Relaxed structures from a DFT study of F on O's site in amorphous InGaZnO4 of low density (4.75 g/cm³)

They can include metastable forms and reference structures, such as a clean host or a free molecule. Learned potentials proposed many of the starting structures, and made any amorphous part.

A periodic cell (1 F, 24 Ga, 24 In, 95 O and 24 Zn atoms, charge +1), relaxed in r2SCAN:
168
Lattice="13.8357 0 0 0 13.8357 0 0 0 13.8357" pbc="T T T"
O 8.573 8.572 0.15
O 5.303 11.45 0.207
O 6.977 5.202 0.306
O 13.281 10.252 0.264
In 2.85 7.36 0.394
O 11.769 7.893 0.587
O 3.025 9.532 0.644
Zn 1.374 10.571 0.56
O 10.22 11.275 0.685
O 0.832 7.491 0.777
Zn 8.717 4.592 0.924
Ga 8.653 10.274 0.987
O 9.773 6.127 1.288
In 11.522 9.813 1.331
O 8.889 2.788 1.524
Zn 5.761 5.688 1.605
Zn 8.052 13.373 1.624
O 13.275 5.395 1.815
O 4.129 6.734 1.869
Ga 5.777 11.782 1.939
Zn 11.574 6.271 1.992
Zn 8.55 7.553 1.958
O 7.593 11.405 1.955
O 6.091 13.588 2.124
O 9.586 9.255 2.462
O 1.239 10.894 2.543
Zn 0.616 6.715 2.604
O 7.021 6.752 2.697
O 4.687 4.37 3.012
O 8.834 0.366 3.209
Ga 8.559 2.225 3.178
O 12.068 10.447 3.241
O 4.603 11.271 3.211
O 6.741 2.259 3.455
Ga 3.813 5.922 3.497
Ga 13.799 10.024 3.535
Ga 2.812 11.032 3.481
Ga 5.996 0.576 3.717
O 11.199 6.78 3.846
O 0.155 8.199 3.772
O 2.092 6.233 4.078
Ga 5.256 3.133 4.201
O 4.469 1.394 4.327
O 3.094 9.412 4.339
In 10.301 10.054 4.304
Ga 6.58 7.002 4.434
O 9.191 3.077 4.737
O 6.432 8.783 4.739
Zn 4.88 9.897 4.796
O 2.394 12.351 4.767
Ga 8.629 13.28 4.785
Zn 9.663 6.91 4.861
Zn 12.637 7.208 4.935
O 8.853 11.476 4.916
O 4.904 6.372 4.96
O 8.028 6.035 5.221
O 6.836 13.6 5.202
Zn 3.308 0.167 5.253
In 1.72 8.307 5.37
O 0.361 10.222 5.39
O 1.691 1.32 5.512
O 12.476 2.213 5.57
Ga 8.054 4.239 5.641
O 9.26 8.724 5.559
O 13.349 13.08 5.59
F 3.513 3.628 5.671
O 6.245 3.827 5.683
O 9.987 0.184 5.803
Zn 10.475 2.083 5.819
Zn 1.745 5.459 5.819
Ga 0.993 11.916 5.842
Ga 13.783 0.998 5.937
In 7.583 10.045 5.864
O 0.326 6.814 6.171
O 11.259 10.702 6.159
O 5.777 11.018 6.162
In 11.402 12.68 6.351
Zn 12.947 3.828 6.474
O 11.708 8.043 6.538
Ga 2.246 2.596 6.663
Ga 5.928 12.763 6.654
In 5.045 5.174 6.769
Zn 12.791 9.717 6.759
O 1.015 3.959 6.88
O 11.683 5.128 6.942
O 4.341 13.616 6.914
O 2.56 8.852 7.214
O 3.059 5.728 7.327
O 8.661 4.213 7.411
In 10.004 8.768 7.622
O 1.158 11.751 7.636
O 10.648 2.495 7.771
O 5.646 6.946 7.754
O 0.037 1.138 7.852
In 12.798 6.809 7.85
O 7.979 9.663 7.93
O 3.015 1.983 8.149
Ga 10.462 4.309 8.08
O 7.071 12.801 8.118
Zn 12.032 1.425 8.211
In 3.728 7.599 8.307
O 11.788 13.313 8.315
O 8.962 7.114 8.35
O 13.53 9.035 8.416
Zn 1.473 9.944 8.415
O 5.374 3.869 8.471
In 7.383 3.604 8.897
In 1.751 5.063 8.901
In 7.069 7.91 8.894
In 0.246 13.144 8.887
In 3.641 13.741 8.855
O 10.851 10.117 9.067
Zn 7.896 11.163 9.09
O 13.631 5.425 9.183
Ga 4.045 2.934 9.339
O 3.839 11.628 9.255
O 11.638 7.453 9.551
Ga 7.721 13.735 9.554
O 7.499 1.712 9.724
O 10.706 4.8 9.805
O 2.455 6.84 9.799
Ga 12.3 9.187 9.844
O 4.965 8.543 9.87
In 11.101 12.053 9.851
O 9.063 12.541 9.97
O 1.953 13.456 10.037
Ga 4.897 10.418 10.073
O 13.234 11.746 10.135
O 4.628 1.403 10.177
O 2.886 3.998 10.265
O 7.719 4.984 10.34
In 9.349 6.399 10.278
O 1.826 9.672 10.316
O 6.647 10.706 10.48
In 12.435 5.961 10.847
O 7.773 7.797 10.857
In 2.335 11.619 10.999
Ga 1.736 7.98 11.052
O 6.652 13.542 11.146
Ga 6.179 1.476 11.158
Ga 4.959 7.607 11.587
O 12.438 9.479 11.616
O 5.114 5.795 11.691
Zn 3.291 5.106 11.8
O 0.231 7.169 11.826
O 4.23 10.958 11.779
O 11.352 12.519 11.892
O 10.518 6.396 11.995
In 6.934 4.651 12.212
O 3.209 7.943 12.215
Zn 7.623 9.028 12.304
In 13.106 11.368 12.253
In 6.334 11.868 12.264
O 6.574 2.572 12.494
O 12.63 4.659 12.487
Zn 10.745 4.439 12.58
O 9.061 3.779 12.846
O 5.699 8.773 12.813
O 1.271 11.687 12.752
O 8.097 10.963 12.896
In 9.615 12.446 12.895
Zn 13.236 8.404 13.186
O 2.291 5.393 13.353
Ga 4.369 9.966 13.378
Zn 10.096 7.375 13.547
Zn 8.348 2.076 13.558
O 8.514 0.142 13.695
In 0.248 5.554 13.704

A periodic cell (1 F, 24 Ga, 24 In, 95 O and 24 Zn atoms, charge +1), relaxed in HSE06:
168
Lattice="13.8357 0 0 0 13.8357 0 0 0 13.8357" pbc="T T T"
O 8.579 8.578 0.143
O 13.275 10.264 0.246
O 5.313 11.453 0.187
O 6.975 5.189 0.304
In 2.838 7.348 0.384
O 11.771 7.908 0.59
O 3.005 9.522 0.592
Zn 1.369 10.606 0.554
O 10.221 11.267 0.703
O 0.835 7.455 0.777
Zn 8.723 4.587 0.914
Ga 8.657 10.267 0.994
O 9.774 6.128 1.285
In 11.53 9.816 1.326
O 8.901 2.791 1.541
Zn 5.759 5.679 1.609
Zn 8.053 13.367 1.639
O 13.272 5.384 1.819
O 4.107 6.716 1.856
Zn 8.538 7.547 1.937
O 7.58 11.398 1.935
Ga 5.77 11.785 1.924
Zn 11.565 6.253 2.018
O 6.089 13.582 2.136
O 9.581 9.258 2.467
O 1.238 10.89 2.545
Zn 0.627 6.701 2.61
O 7.006 6.765 2.696
O 4.682 4.366 3.015
O 8.826 0.37 3.224
Ga 8.561 2.229 3.188
O 12.067 10.418 3.233
O 4.588 11.244 3.172
O 6.743 2.264 3.459
Ga 3.812 5.918 3.494
Ga 13.8 10.019 3.535
Ga 2.803 11.039 3.49
Ga 6.003 0.585 3.718
O 0.162 8.197 3.779
O 11.205 6.736 3.877
O 2.099 6.229 4.086
Ga 5.257 3.134 4.202
O 4.475 1.396 4.322
In 10.289 10.074 4.294
Ga 6.582 6.992 4.435
O 3.084 9.431 4.36
O 9.183 3.076 4.748
O 6.434 8.766 4.767
Zn 4.893 9.898 4.769
O 2.381 12.363 4.761
Ga 8.627 13.282 4.796
Zn 9.674 6.918 4.896
Zn 12.639 7.224 4.945
O 8.837 11.474 4.907
O 4.911 6.355 4.957
O 8.033 6.026 5.213
O 6.836 13.613 5.207
Zn 3.297 0.185 5.253
In 1.714 8.324 5.377
O 0.357 10.23 5.383
O 1.683 1.331 5.532
O 12.484 2.221 5.55
O 9.275 8.743 5.566
O 13.347 13.092 5.59
F 3.507 3.622 5.677
O 6.241 3.837 5.684
Ga 8.052 4.237 5.654
O 9.994 0.175 5.801
Zn 10.488 2.079 5.808
Zn 1.747 5.47 5.834
Ga 0.984 11.924 5.837
Ga 13.776 1.007 5.942
In 7.584 10.042 5.86
O 11.267 10.724 6.124
O 5.794 11.033 6.132
O 0.336 6.835 6.184
In 11.412 12.688 6.347
Zn 12.942 3.829 6.47
O 11.704 8.046 6.558
Ga 5.921 12.77 6.647
Ga 2.24 2.608 6.676
In 5.05 5.176 6.775
Zn 12.778 9.727 6.76
O 1.013 3.966 6.889
O 4.329 13.607 6.918
O 11.692 5.135 6.965
O 2.567 8.847 7.214
O 3.072 5.719 7.34
O 8.658 4.207 7.426
In 9.998 8.768 7.627
O 1.138 11.754 7.628
O 10.678 2.512 7.757
O 5.647 6.939 7.772
O 0.01 1.125 7.857
In 12.806 6.814 7.854
O 7.968 9.656 7.921
O 3.019 1.986 8.149
Ga 10.467 4.312 8.088
O 7.04 12.814 8.123
Zn 12.002 1.393 8.254
In 3.734 7.599 8.298
O 11.765 13.296 8.31
O 8.969 7.125 8.368
O 13.529 9.053 8.414
Zn 1.48 9.944 8.418
O 5.385 3.864 8.472
In 7.384 3.607 8.91
In 1.76 5.081 8.915
In 7.075 7.91 8.889
In 0.257 13.147 8.885
In 3.649 13.741 8.857
O 10.858 10.115 9.05
Zn 7.867 11.17 9.072
O 13.647 5.444 9.188
Ga 4.049 2.933 9.334
O 3.847 11.638 9.27
Ga 7.724 13.739 9.545
O 11.661 7.449 9.553
O 7.494 1.712 9.718
O 10.703 4.801 9.812
O 2.436 6.875 9.761
Ga 12.3 9.184 9.835
In 11.092 12.046 9.849
O 4.957 8.54 9.871
O 9.067 12.544 9.907
O 1.962 13.45 10.024
Ga 4.885 10.411 10.083
O 13.216 11.797 10.141
O 4.633 1.401 10.172
O 2.9 4.01 10.257
In 9.341 6.388 10.286
O 1.826 9.694 10.33
O 7.728 4.962 10.365
O 6.633 10.71 10.476
In 12.453 5.974 10.847
O 7.776 7.798 10.84
Ga 1.736 7.989 11.042
In 2.341 11.634 11.009
Ga 6.181 1.466 11.155
O 6.675 13.542 11.154
Ga 4.949 7.592 11.581
O 12.444 9.503 11.597
O 5.119 5.781 11.704
Zn 3.305 5.066 11.837
O 0.231 7.19 11.818
O 4.223 10.96 11.781
O 11.329 12.499 11.89
O 10.521 6.393 11.984
In 6.928 4.628 12.223
O 3.2 7.886 12.205
In 13.104 11.379 12.239
Zn 7.617 9.019 12.305
In 6.348 11.863 12.251
O 6.572 2.562 12.488
Zn 10.753 4.425 12.527
O 12.648 4.668 12.471
O 1.256 11.723 12.741
O 9.076 3.763 12.849
O 5.685 8.77 12.796
O 8.108 10.976 12.886
In 9.63 12.442 12.932
Zn 13.23 8.41 13.178
O 2.275 5.362 13.368
Ga 4.375 9.971 13.373
Zn 8.375 2.069 13.572
Zn 10.113 7.365 13.552
O 8.55 0.139 13.718
In 0.247 5.526 13.722

A periodic cell (1 F, 24 Ga, 24 In, 95 O and 24 Zn atoms, charge -1), relaxed in r2SCAN:
168
Lattice="13.8357 0 0 0 13.8357 0 0 0 13.8357" pbc="T T T"
O 6.909 5.141 0.189
O 8.557 8.569 0.161
O 5.325 11.539 0.164
O 13.254 10.248 0.259
In 2.865 7.423 0.443
O 11.761 7.862 0.576
Zn 1.348 10.555 0.556
O 3.055 9.619 0.695
O 10.233 11.227 0.691
Zn 8.671 4.574 0.785
O 0.843 7.552 0.825
Ga 8.652 10.255 1.001
O 9.746 6.104 1.274
In 11.518 9.76 1.353
O 8.954 2.809 1.528
Zn 5.76 5.666 1.544
Zn 8.078 13.358 1.666
O 13.28 5.41 1.807
O 4.159 6.774 1.897
Ga 5.789 11.779 1.913
Zn 11.547 6.231 1.984
Zn 8.541 7.523 1.968
O 7.597 11.377 1.971
O 6.112 13.569 2.129
O 9.587 9.229 2.487
O 1.229 10.879 2.541
Zn 0.629 6.705 2.619
O 7.021 6.687 2.685
O 4.661 4.366 2.95
O 8.854 0.367 3.238
Ga 8.592 2.244 3.17
O 12.075 10.42 3.242
O 4.611 11.219 3.159
O 6.757 2.246 3.355
Ga 3.856 5.926 3.519
Ga 13.806 10.004 3.546
Ga 2.821 11.005 3.454
Ga 6.022 0.586 3.704
O 11.213 6.755 3.845
O 0.166 8.181 3.796
Ga 5.297 3.149 4.125
O 2.13 6.23 4.114
O 4.486 1.405 4.284
O 3.101 9.402 4.345
In 10.303 10.055 4.326
Ga 6.607 6.952 4.434
O 9.219 3.06 4.747
O 6.491 8.758 4.67
Zn 4.921 9.845 4.728
O 2.407 12.368 4.703
Ga 8.639 13.283 4.812
Zn 9.688 6.9 4.883
Zn 12.653 7.161 4.943
O 8.846 11.471 4.935
O 4.944 6.327 4.995
Zn 3.325 0.186 5.215
O 8.062 6.022 5.235
O 6.837 13.609 5.201
In 1.738 8.266 5.372
O 0.391 10.234 5.377
O 12.532 2.237 5.632
O 6.281 3.807 5.56
O 9.294 8.717 5.602
O 13.411 13.141 5.6
O 1.779 1.342 5.656
F 3.491 3.645 5.68
Ga 8.081 4.211 5.695
O 10 0.198 5.821
Ga 1.025 11.933 5.806
Zn 10.496 2.109 5.863
Zn 1.84 5.425 5.878
In 7.59 10.002 5.882
Ga 0.02 1.05 6.018
O 11.325 10.757 6.097
O 5.785 10.996 6.101
O 0.346 6.751 6.167
In 11.453 12.727 6.325
O 11.73 8.053 6.521
Zn 12.973 3.844 6.592
Ga 5.903 12.741 6.616
Zn 12.799 9.733 6.742
Ga 2.373 2.614 6.809
In 5.216 5.173 6.889
O 4.295 13.559 6.882
O 1.066 3.934 6.984
O 11.668 5.122 6.996
O 2.549 8.799 7.224
O 3.126 5.699 7.405
O 8.627 4.175 7.459
O 1.192 11.757 7.598
O 5.66 7.17 7.675
In 10.023 8.705 7.687
O 10.701 2.503 7.798
In 12.81 6.808 7.841
O 0.092 1.156 7.929
O 8.01 9.681 7.945
Ga 10.375 4.304 8.118
O 6.965 12.805 8.12
Zn 12.088 1.459 8.25
O 3.231 2.046 8.273
O 11.841 13.329 8.3
O 8.954 7.093 8.415
In 3.736 7.588 8.35
O 13.568 9.074 8.377
Zn 1.521 9.961 8.391
In 6.872 3.81 8.812
In 1.767 5.026 8.935
In 7.078 7.953 8.927
In 0.22 13.091 8.862
In 3.658 13.629 8.851
O 10.887 10.138 9.017
Zn 7.852 11.226 9.048
O 13.661 5.483 9.205
O 3.768 11.507 9.191
Ga 7.709 0.009 9.468
O 7.333 1.78 9.497
O 11.675 7.513 9.509
O 10.724 4.827 9.822
Ga 12.351 9.24 9.81
In 11.067 12.07 9.809
O 9.071 12.615 9.782
Ga 3.769 2.644 9.946
O 2.527 6.771 9.91
O 4.93 8.558 9.934
O 1.907 13.394 10.002
Ga 4.889 10.424 10.091
O 13.191 11.684 10.107
O 1.772 9.651 10.312
O 7.65 4.967 10.358
In 9.241 6.299 10.357
O 4.393 0.963 10.464
O 5.385 3.374 10.455
O 2.531 3.876 10.478
O 6.631 10.764 10.475
In 12.394 5.993 10.823
O 7.77 7.849 10.879
In 2.302 11.592 10.995
Ga 6.131 1.609 11.053
Ga 1.735 7.976 11.078
O 6.816 13.658 11.144
O 12.415 9.471 11.603
Ga 4.913 7.676 11.65
Zn 3.211 5.165 11.775
O 4.997 5.884 11.769
O 0.224 7.181 11.848
O 4.208 11.024 11.769
O 11.331 12.515 11.861
O 10.527 6.409 11.99
In 6.645 4.468 12.104
In 13.073 11.353 12.237
In 6.361 12.003 12.222
O 3.168 8.078 12.277
Zn 7.602 9.078 12.313
O 12.674 4.693 12.469
O 6.69 2.396 12.603
Zn 10.815 4.402 12.589
O 1.232 11.683 12.748
O 9.169 3.718 12.835
O 5.684 8.841 12.852
O 8.081 10.99 12.892
In 9.633 12.43 12.928
Zn 13.202 8.415 13.166
O 2.295 5.468 13.397
Ga 4.365 10.055 13.377
Zn 10.067 7.352 13.543
Zn 8.378 2.049 13.562
In 0.254 5.621 13.694
O 8.617 0.117 13.781

A periodic cell (1 F, 24 Ga, 24 In, 95 O and 24 Zn atoms, charge -1), relaxed in HSE06:
168
Lattice="13.8357 0 0 0 13.8357 0 0 0 13.8357" pbc="T T T"
O 5.335 11.538 0.144
O 6.906 5.125 0.181
O 8.563 8.571 0.156
O 13.249 10.262 0.244
In 2.855 7.418 0.443
O 11.759 7.88 0.576
Zn 1.344 10.597 0.554
O 3.037 9.614 0.653
O 10.23 11.218 0.703
Zn 8.68 4.56 0.762
O 0.847 7.524 0.831
Ga 8.657 10.243 1.011
O 9.747 6.099 1.266
In 11.525 9.767 1.346
O 8.95 2.805 1.535
Zn 5.762 5.655 1.547
Zn 8.074 13.354 1.672
O 13.275 5.405 1.808
O 4.14 6.758 1.889
Zn 8.531 7.512 1.943
O 7.584 11.368 1.949
Ga 5.781 11.779 1.897
Zn 11.536 6.214 2.011
O 6.107 13.56 2.138
O 9.585 9.233 2.49
O 1.231 10.878 2.547
Zn 0.636 6.694 2.626
O 7.005 6.703 2.684
O 4.658 4.363 2.957
O 4.598 11.199 3.126
O 8.847 0.368 3.244
Ga 8.591 2.245 3.171
O 12.074 10.392 3.235
O 6.757 2.243 3.355
Ga 3.86 5.924 3.522
Ga 13.807 9.999 3.546
Ga 2.815 11.014 3.468
Ga 6.027 0.588 3.705
O 0.173 8.18 3.805
O 11.218 6.722 3.874
Ga 5.301 3.146 4.126
O 2.142 6.235 4.13
O 4.492 1.403 4.283
In 10.295 10.07 4.315
Ga 6.61 6.944 4.437
O 3.097 9.423 4.369
O 9.213 3.06 4.745
O 6.493 8.746 4.7
Zn 4.934 9.852 4.71
O 2.398 12.378 4.705
Ga 8.641 13.285 4.816
Zn 9.698 6.907 4.918
O 8.84 11.472 4.926
O 4.955 6.311 4.997
Zn 12.656 7.174 4.957
Zn 3.318 0.203 5.228
O 8.068 6.012 5.221
O 6.842 13.617 5.202
In 1.739 8.277 5.376
O 0.388 10.242 5.37
O 12.552 2.252 5.588
O 6.282 3.807 5.556
O 9.308 8.736 5.606
O 13.406 13.151 5.597
O 1.771 1.347 5.683
F 3.481 3.637 5.694
Ga 8.08 4.207 5.702
O 10.017 0.193 5.805
Zn 10.524 2.11 5.827
Ga 1.015 11.94 5.802
Zn 1.848 5.432 5.899
In 7.595 10.004 5.878
Ga 0.01 1.058 6.019
O 11.332 10.774 6.067
O 5.806 11.013 6.078
O 0.36 6.772 6.182
In 11.46 12.729 6.316
O 11.729 8.057 6.542
Zn 12.968 3.839 6.588
Ga 5.906 12.75 6.613
Zn 12.792 9.742 6.74
Ga 2.364 2.625 6.825
In 5.231 5.165 6.906
O 4.296 13.555 6.893
O 1.064 3.942 7.003
O 11.686 5.141 7.003
O 2.551 8.791 7.226
O 3.143 5.687 7.424
O 8.64 4.182 7.46
O 1.165 11.758 7.592
O 5.664 7.165 7.7
In 10.021 8.712 7.688
O 10.751 2.537 7.756
In 12.821 6.814 7.846
O 0.05 1.141 7.928
O 8.004 9.679 7.937
Ga 10.388 4.318 8.109
O 6.956 12.816 8.12
Zn 12.039 1.411 8.294
O 3.221 2.046 8.281
In 3.741 7.586 8.341
O 11.813 13.304 8.294
O 8.97 7.109 8.431
O 13.564 9.094 8.379
Zn 1.525 9.961 8.396
In 6.88 3.815 8.822
In 7.092 7.951 8.921
In 0.225 13.096 8.859
In 3.666 13.625 8.859
In 1.774 5.044 8.951
O 10.889 10.136 9.011
Zn 7.83 11.231 9.039
O 13.675 5.5 9.209
O 3.77 11.516 9.203
Ga 7.707 0.009 9.469
O 7.335 1.779 9.498
O 11.702 7.508 9.515
O 10.726 4.832 9.816
Ga 12.348 9.236 9.805
In 11.056 12.061 9.813
O 9.072 12.618 9.75
Ga 3.772 2.644 9.942
O 2.504 6.809 9.874
O 4.912 8.557 9.938
O 1.913 13.386 9.989
Ga 4.871 10.417 10.102
O 13.175 11.74 10.117
O 1.762 9.674 10.329
O 7.655 4.954 10.38
In 9.238 6.286 10.361
O 4.396 0.964 10.457
O 5.385 3.365 10.456
O 2.543 3.885 10.475
O 6.611 10.771 10.469
In 12.405 5.994 10.819
O 7.78 7.851 10.861
In 2.299 11.608 11.005
Ga 6.133 1.607 11.051
Ga 1.726 7.986 11.07
O 6.814 13.653 11.143
Ga 4.887 7.663 11.641
O 12.424 9.5 11.587
Zn 3.212 5.123 11.826
O 4.986 5.873 11.776
O 0.221 7.196 11.848
O 4.191 11.022 11.77
O 11.308 12.498 11.864
O 10.531 6.396 11.979
In 6.626 4.458 12.105
In 13.07 11.372 12.228
In 6.376 11.995 12.21
O 3.15 8.033 12.275
Zn 7.592 9.062 12.317
O 12.701 4.697 12.454
O 6.694 2.395 12.595
Zn 10.842 4.378 12.556
O 1.216 11.725 12.742
O 9.211 3.685 12.842
O 5.666 8.833 12.834
O 8.091 10.995 12.876
In 9.64 12.419 12.954
Zn 13.191 8.427 13.154
O 2.28 5.444 13.427
Ga 4.368 10.057 13.371
Zn 10.084 7.338 13.543
Zn 8.393 2.037 13.556
In 0.252 5.61 13.709
O 8.635 0.105 13.79

A periodic cell (24 Ga, 24 In, 96 O and 24 Zn atoms), relaxed in r2SCAN:
168
Lattice="13.8357 0 0 0 13.8357 0 0 0 13.8357" pbc="T T T"
O 8.63 0.226 0.015
O 8.636 8.671 0.124
O 5.337 11.544 0.213
O 13.272 10.249 0.262
In 2.845 7.426 0.375
Zn 1.37 10.544 0.55
O 11.769 7.908 0.625
O 3.077 9.584 0.684
O 10.257 11.344 0.718
Zn 8.643 4.671 0.815
O 0.844 7.516 0.82
Ga 8.656 10.376 0.962
Zn 5.954 6.346 1.114
O 9.789 6.143 1.281
In 11.521 9.84 1.343
O 8.382 2.962 1.682
Zn 8.046 13.483 1.723
O 13.299 5.382 1.831
O 4.23 6.768 1.77
Zn 11.59 6.25 1.979
Zn 8.736 7.653 1.964
O 7.61 11.473 1.991
Ga 5.79 11.856 1.964
O 6.098 13.655 2.209
O 9.614 9.347 2.476
O 1.229 10.813 2.529
Zn 0.654 6.68 2.626
O 7.101 6.95 2.557
O 3.976 4.012 2.776
O 4.613 11.2 3.176
Ga 3.808 5.733 3.253
O 12.084 10.457 3.259
O 8.563 0.566 3.372
Ga 8.208 2.439 3.374
Ga 2.82 10.931 3.431
Ga 13.796 9.962 3.544
Ga 5.967 0.593 3.841
O 0.139 8.143 3.785
O 6.402 2.426 3.93
O 11.198 6.712 3.851
Ga 4.524 2.888 4.032
O 2.177 6.242 4.034
O 4.205 1.056 4.093
Ga 6.636 6.959 4.299
O 3.104 9.323 4.31
In 10.301 10.116 4.325
O 5.071 6.04 4.636
O 2.352 12.195 4.747
Zn 4.87 9.85 4.792
O 9.073 3.1 4.916
Zn 9.662 6.893 4.857
Zn 12.643 7.128 4.942
O 6.375 8.661 4.855
Ga 8.573 13.33 4.875
O 8.819 11.51 4.952
O 8.019 5.975 5.155
O 6.774 13.591 5.316
Zn 3.227 13.803 5.294
In 1.74 8.218 5.357
O 0.346 10.145 5.399
O 9.272 8.721 5.532
O 3.775 3.566 5.644
O 13.389 13.091 5.642
O 1.781 1.27 5.67
O 12.532 2.176 5.658
Zn 1.83 5.347 5.741
O 10.003 0.199 5.809
Ga 0.956 11.841 5.84
Zn 10.482 2.112 5.889
In 7.569 10.001 5.867
Ga 8.136 4.317 5.973
Ga 0.035 1 6.07
O 0.371 6.705 6.132
O 5.76 10.965 6.141
O 11.269 10.715 6.163
In 11.424 12.701 6.349
Zn 13.102 3.774 6.539
In 4.983 5.172 6.541
O 11.724 7.998 6.528
Ga 2.567 2.592 6.659
Ga 5.875 12.689 6.714
O 6.535 3.88 6.841
Zn 12.776 9.682 6.761
O 1.177 3.874 6.907
O 4.273 13.518 6.935
O 11.844 5.055 7.036
O 2.591 8.754 7.211
O 3.097 5.728 7.314
O 8.945 4.354 7.616
In 10.012 8.744 7.612
O 1.158 11.674 7.628
O 5.64 6.831 7.772
O 10.717 2.435 7.852
In 12.87 6.799 7.853
O 7.959 9.606 7.923
O 0.081 1.083 7.973
O 3.222 2.01 8.241
Ga 10.667 4.246 8.234
O 6.965 12.718 8.198
Zn 12.082 1.362 8.289
O 11.82 13.247 8.327
O 9.027 7.093 8.352
In 3.761 7.544 8.364
O 13.55 8.984 8.401
Zn 1.508 9.882 8.373
In 7.34 3.668 8.829
In 1.805 4.955 8.854
In 7.111 7.785 8.894
In 0.233 13.035 8.898
In 3.649 13.661 8.9
O 10.879 10.063 9.041
Zn 7.877 11.1 9.095
O 13.738 5.472 9.206
O 3.844 11.535 9.234
O 7.569 1.688 9.54
Ga 7.763 13.723 9.533
O 11.678 7.414 9.556
Ga 3.924 2.703 9.793
Ga 12.323 9.154 9.845
In 11.087 11.99 9.848
O 9.085 12.482 9.849
O 2.55 6.712 9.894
O 5.012 8.546 9.881
O 10.87 4.752 9.956
O 1.924 13.354 10.037
O 5.598 3.426 10.057
Ga 4.953 10.419 10.099
O 13.205 11.623 10.127
O 7.797 5.085 10.271
In 9.451 6.403 10.3
O 1.833 9.609 10.27
O 4.492 1.049 10.438
O 2.68 3.887 10.391
O 6.679 10.737 10.567
O 7.891 7.895 10.826
In 12.517 5.941 10.868
Ga 6.223 1.646 10.985
Ga 1.754 7.943 11.041
In 2.348 11.538 10.994
O 6.859 13.682 11.21
Ga 4.946 7.689 11.617
O 12.404 9.439 11.627
Zn 3.209 5.209 11.704
O 5.025 5.89 11.659
O 4.257 10.978 11.794
O 0.258 7.185 11.851
O 11.349 12.515 11.88
In 6.731 4.613 11.979
O 10.606 6.395 12.028
O 3.203 8.065 12.222
In 13.087 11.332 12.248
Zn 7.652 9.114 12.271
In 6.357 12.024 12.266
O 6.67 2.565 12.492
O 12.731 4.641 12.507
Zn 10.845 4.402 12.592
O 1.263 11.626 12.731
O 5.727 8.782 12.891
O 8.107 11.078 12.93
O 9.231 3.694 12.985
In 9.652 12.549 12.959
Zn 13.211 8.39 13.196
O 2.32 5.475 13.344
Ga 4.422 10.04 13.414
Zn 10.102 7.391 13.527
Zn 8.268 2.127 13.63
In 0.293 5.554 13.734
O 7.083 5.506 13.792
